Relaxed crystal structures

NdZn5 (P6/mmm), relaxed in r2SCAN:
{"group": "P6/mmm", "cell": {"a": 5.339, "c": 4.186}, "sites": [["Nd", "1a", 0, 0, 0], ["Zn", "2c", "1/3", "2/3", 0], ["Zn", "3g", 0.5, 0, 0.5]]}

LaZn5 (P6/mmm), relaxed in r2SCAN:
{"group": "P6/mmm", "cell": {"a": 5.425, "c": 4.202}, "sites": [["La", "1a", 0, 0, 0], ["Zn", "2c", "1/3", "2/3", 0], ["Zn", "3g", 0.5, 0, 0.5]]}

CaRh2Zn3 (P6/mmm), relaxed in r2SCAN:
{"group": "P6/mmm", "cell": {"a": 5.4, "c": 4.016}, "sites": [["Ca", "1a", 0, 0, 0], ["Rh", "2c", "1/3", "2/3", 0], ["Zn", "3g", 0.5, 0, 0.5]]}

CaRu2Zn3 (P6/mmm), relaxed in r2SCAN:
{"group": "P6/mmm", "cell": {"a": 5.247, "c": 4.169}, "sites": [["Ca", "1a", 0, 0, 0], ["Ru", "2c", "1/3", "2/3", 0], ["Zn", "3g", 0.5, 0, 0.5]]}

NaRh2Zn3 (P6/mmm), relaxed in r2SCAN:
{"group": "P6/mmm", "cell": {"a": 5.349, "c": 3.978}, "sites": [["Na", "1a", 0, 0, 0], ["Rh", "2c", "1/3", "2/3", 0], ["Zn", "3g", 0.5, 0, 0.5]]}

CaRuRhZn3 (P6/mmm), relaxed in r2SCAN:
{"group": "P6/mmm", "cell": {"a": 5.31, "c": 8.205}, "sites": [["Ca", "1a", 0, 0, 0], ["Ca", "1b", 0, 0, 0.5], ["Ru", "2c", "1/3", "2/3", 0], ["Rh", "2d", "1/3", "2/3", 0.5], ["Zn", "6i", 0.5, 0, 0.2515]]}

ZrZn2 (P6/mmm), relaxed in PBE:
{"group": "P6/mmm", "cell": {"a": 4.327, "c": 3.212}, "sites": [["Zr", "1a", 0, 0, 0], ["Zn", "2d", "1/3", "2/3", 0.5]]}

ZrZn2 (P6/mmm), relaxed in r2SCAN:
{"group": "P6/mmm", "cell": {"a": 4.279, "c": 3.223}, "sites": [["Zr", "1a", 0, 0, 0], ["Zn", "2d", "1/3", "2/3", 0.5]]}

TiZn2 (P6/mmm), relaxed in r2SCAN:
{"group": "P6/mmm", "cell": {"a": 4.232, "c": 2.889}, "sites": [["Ti", "1a", 0, 0, 0], ["Zn", "2d", "1/3", "2/3", 0.5]]}

Zr2CuZn3 (P6/mmm), relaxed in r2SCAN:
{"group": "P6/mmm", "cell": {"a": 8.56, "c": 3.151}, "sites": [["Zr", "1a", 0, 0, 0], ["Zr", "3f", 0.5, 0, 0], ["Cu", "2d", "1/3", "2/3", 0.5], ["Zn", "6m", 0.1677, 0.3354, 0.5]]}

Zr2CuZn3 (P6/mmm), relaxed in PBE:
{"group": "P6/mmm", "cell": {"a": 8.676, "c": 3.111}, "sites": [["Zr", "1a", 0, 0, 0], ["Zr", "3f", 0.5, 0, 0], ["Cu", "2d", "1/3", "2/3", 0.5], ["Zn", "6m", 0.1677, 0.3354, 0.5]]}

ZrZn2 (P63/mmc), relaxed in r2SCAN:
{"group": "P6_3/mmc", "cell": {"a": 4.25, "c": 6.554}, "sites": [["Zr", "2b", 0, 0, 0.25], ["Zn", "4f", "1/3", "2/3", 0.4725]]}

CaZr2Zn6 (P6/mmm), relaxed in PBE:
{"group": "P6/mmm", "cell": {"a": 4.396, "c": 10.181}, "sites": [["Ca", "1a", 0, 0, 0], ["Zr", "2e", 0, 0, 0.3403], ["Zn", "4h", "1/3", "2/3", 0.2097], ["Zn", "2d", "1/3", "2/3", 0.5]]}

LaZr2Zn6 (P6/mmm), relaxed in PBE:
{"group": "P6/mmm", "cell": {"a": 4.404, "c": 10.368}, "sites": [["La", "1a", 0, 0, 0], ["Zr", "2e", 0, 0, 0.3456], ["Zn", "4h", "1/3", "2/3", 0.2129], ["Zn", "2d", "1/3", "2/3", 0.5]]}

LaZr2Zn6 (P6/mmm), relaxed in r2SCAN:
{"group": "P6/mmm", "cell": {"a": 4.362, "c": 10.409}, "sites": [["La", "1a", 0, 0, 0], ["Zr", "2e", 0, 0, 0.3457], ["Zn", "4h", "1/3", "2/3", 0.2147], ["Zn", "2d", "1/3", "2/3", 0.5]]}

MgZr2Zn6 (P6/mmm), relaxed in PBE:
{"group": "P6/mmm", "cell": {"a": 7.581, "c": 3.13}, "sites": [["Mg", "1a", 0, 0, 0], ["Zr", "2c", "1/3", "2/3", 0], ["Zn", "6k", 0.3337, 0, 0.5]]}

SrRuRhZn3 (P6/mmm), relaxed in r2SCAN:
{"group": "P6/mmm", "cell": {"a": 5.525, "c": 8.03}, "sites": [["Sr", "1a", 0, 0, 0], ["Sr", "1b", 0, 0, 0.5], ["Ru", "2c", "1/3", "2/3", 0], ["Rh", "2d", "1/3", "2/3", 0.5], ["Zn", "6i", 0.5, 0, 0.2516]]}

NaZr2Zn6 (P6/mmm), relaxed in r2SCAN:
{"group": "P6/mmm", "cell": {"a": 4.336, "c": 10.213}, "sites": [["Na", "1a", 0, 0, 0], ["Zr", "2e", 0, 0, 0.3396], ["Zn", "4h", "1/3", "2/3", 0.2093], ["Zn", "2d", "1/3", "2/3", 0.5]]}
